Relaxed structures from a DFT study of the reaction Hf-O-H* + SiH3(NiPr2) → Hf-O-SiH3* + HNiPr2 (next cycle's ligand exchange; following O-H* + HfCl4 → O-HfCl3* + HCl and then O-HfCl3* + H2O → O-HfCl2(OH)* + HCl and then O-HfCl2(OH)* + H2O → O-HfCl(OH)2* + HCl and then O-HfCl(OH)2* + H2O → O-Hf(OH)3* + HCl; the grafted Hf is bonded to one O and one OH of the surface) on α-cristobalite SiO2(101) with 4.9 single silanols per nm²

They can include metastable forms and reference structures, such as a clean host or a free molecule. Learned potentials proposed many of the starting structures, and made any amorphous part.

A slab (H20HfO67Si33), relaxed in r2SCAN+rVV10 with the first 40 atoms held:
121
Lattice="12.8567 0 0 -2.0524 12.6918 0 0 0 27.5" pbc="T T F"
H 7.08 2.814 6
H 3.353 5.987 6
H -0.375 9.16 6
H 8.755 12.333 6
H 1.73 0.184 6.474
H 10.859 3.357 6.474
H 7.132 6.53 6.474
H 3.405 9.703 6.474
O 5.86 1.102 7.332
O 2.133 4.275 7.332
O 11.262 7.448 7.332
O 7.535 10.621 7.332
Si 6.589 2.542 7.355
Si 2.862 5.715 7.355
Si -0.866 8.888 7.355
Si 8.264 12.061 7.355
Si 2.254 0.294 7.843
O 9.266 0.518 7.774
Si 11.383 3.467 7.843
O 5.539 3.691 7.774
Si 7.656 6.64 7.843
O 1.812 6.864 7.774
Si 3.929 9.813 7.843
O 10.942 10.037 7.774
O 0 2.816 7.898
O 9.129 5.989 7.898
O 5.402 9.162 7.898
O 1.675 12.335 7.898
Si 5.232 0.017 8.345
O 2.383 1.84 8.29
Si 1.505 3.19 8.345
O 11.512 5.013 8.29
Si 10.634 6.363 8.345
O 7.785 8.186 8.29
Si 6.907 9.536 8.345
O 4.058 11.358 8.29
O 7.806 2.577 8.414
O 4.078 5.75 8.414
O 0.351 8.923 8.414
O 9.48 12.096 8.414
Si 1.645 8.062 8.845
Si 9.107 1.719 8.855
O 10.408 2.674 8.865
Si 5.378 4.895 8.856
O 6.681 5.848 8.863
O 2.951 9.015 8.866
Si 10.782 11.238 8.851
O -0.774 12.195 8.863
O 5.23 0.665 9.824
O 1.538 3.833 9.821
O 10.658 7.013 9.819
O 6.935 10.16 9.836
O 1.404 7.443 10.315
O 10.601 10.657 10.345
O 8.931 1.152 10.363
O 5.195 4.347 10.366
O 0.099 2.152 11.229
O 9.234 5.331 11.232
Si 4.582 0.417 11.279
Si 0.874 3.574 11.262
Si 10.007 6.757 11.268
O 5.499 8.497 11.265
Si 6.311 9.897 11.297
O 1.781 11.677 11.267
O -0.159 4.767 11.598
O 8.985 7.952 11.625
O 3.574 1.612 11.668
O 5.289 11.105 11.652
Si 1.931 7.636 11.829
Si 9.43 1.361 11.893
Si 5.676 4.54 11.902
Si -1.747 10.86 11.871
O 3.401 6.986 11.983
O 10.899 0.751 12.142
O 7.153 3.932 12.125
O -0.281 10.227 12.09
O 2.086 9.199 12.179
O -1.622 12.428 12.242
O 9.522 2.922 12.287
O 5.778 6.095 12.339
Si 4.903 7.454 12.349
O 5.793 0.45 12.362
Si 12.456 1.11 12.372
O 2.028 3.6 12.391
Si 8.698 4.31 12.375
O 11.179 6.771 12.381
O 7.466 9.91 12.422
Si 1.272 10.584 12.363
Si -0.374 5.892 12.745
Si 5.049 12.283 12.719
O 8.38 0.564 12.848
Si 3.35 2.761 12.802
O 4.643 3.737 12.848
O 0.913 6.87 12.828
Si 8.812 9.074 12.79
O 10.053 10.107 12.828
O -0.165 1.786 13.836
O 8.89 5.01 13.834
O 5.007 8.251 13.763
O 1.584 11.158 13.825
H 0.737 1.736 14.185
H 9.796 5.042 14.174
O -0.73 5.177 14.164
O 8.688 8.388 14.247
O 4.658 11.609 14.185
O 3.012 2.14 14.25
H -0.35 4.308 14.33
H 8.467 7.453 14.281
H 5.076 10.766 14.417
H 4.702 7.844 14.581
H 3.74 1.726 14.773
H 5.855 1.3 15.329
Hf 2.584 11.591 15.443
O 5.028 0.847 15.5
O 3.702 10.128 16.164
H 4.193 7.637 16.352
O 1.192 11.574 16.737
H 0.343 11.45 17.149
Si 3.879 8.858 17.159
H 2.64 8.576 17.927
H 5.01 9.073 18.096
